Relaxed point defects in InGe2Te3 (Immm)

Each is one defect in a periodic cell, named by the atoms that it adds and removes. Nearby atoms may have rearranged, and its site needn't be the most stable one. Unless it was free, the lattice is the bulk crystal's, which may come from another functional.

One Te vacancy (Ge16In8Te23), relaxed in r2SCAN+rVV10:
47
Lattice="-8.4983 5.9821 0 16.9966 0 0 0 0 -12.8957" pbc="T T T"
In 0.587 0 -12.039
In 3.662 0 -12.039
Te 6.403 0 -10.77
Te 10.623 0 -10.787
Te 14.843 0 -10.77
Ge -2.125 2.991 -10.75
Ge 6.374 2.991 -10.75
Ge 10.623 2.895 -10.706
Ge 2.125 3.087 -10.706
Te 0.017 3.009 -8.799
Te 4.232 3.009 -8.799
Te 8.515 2.973 -8.799
Te 12.73 2.973 -8.799
Ge 8.471 0 -8.594
Ge 12.775 0 -8.594
Ge 0.008 0 -8.548
Ge 4.241 0 -8.548
Te 6.287 0 -6.68
Te 14.959 0 -6.68
Te 2.125 0 -6.606
Te 10.623 0 -6.642
In -2.125 2.991 -6.384
In 2.125 3.013 -6.387
In 6.374 2.991 -6.384
In 10.623 2.969 -6.387
Te -4.251 2.994 -4.302
Te 0.002 2.988 -4.302
Te 4.247 2.988 -4.302
Te 8.5 2.994 -4.302
Ge 0.046 0 -4.179
Ge 4.203 0 -4.179
Ge 8.464 0 -4.204
Ge 12.782 0 -4.204
Te 2.125 0 -2.255
Te 6.361 0 -2.321
Te 10.623 0 -2.346
Te 14.885 0 -2.321
Ge -2.125 2.991 -2.063
Ge 2.125 2.965 -2.079
Ge 6.374 2.991 -2.063
Ge 10.623 3.017 -2.079
Te -0.009 2.937 -0.146
Te 4.258 2.937 -0.146
Te -4.24 3.045 -0.146
Te 8.489 3.045 -0.146
In 8.463 0 -0.014
In 12.783 0 -0.014
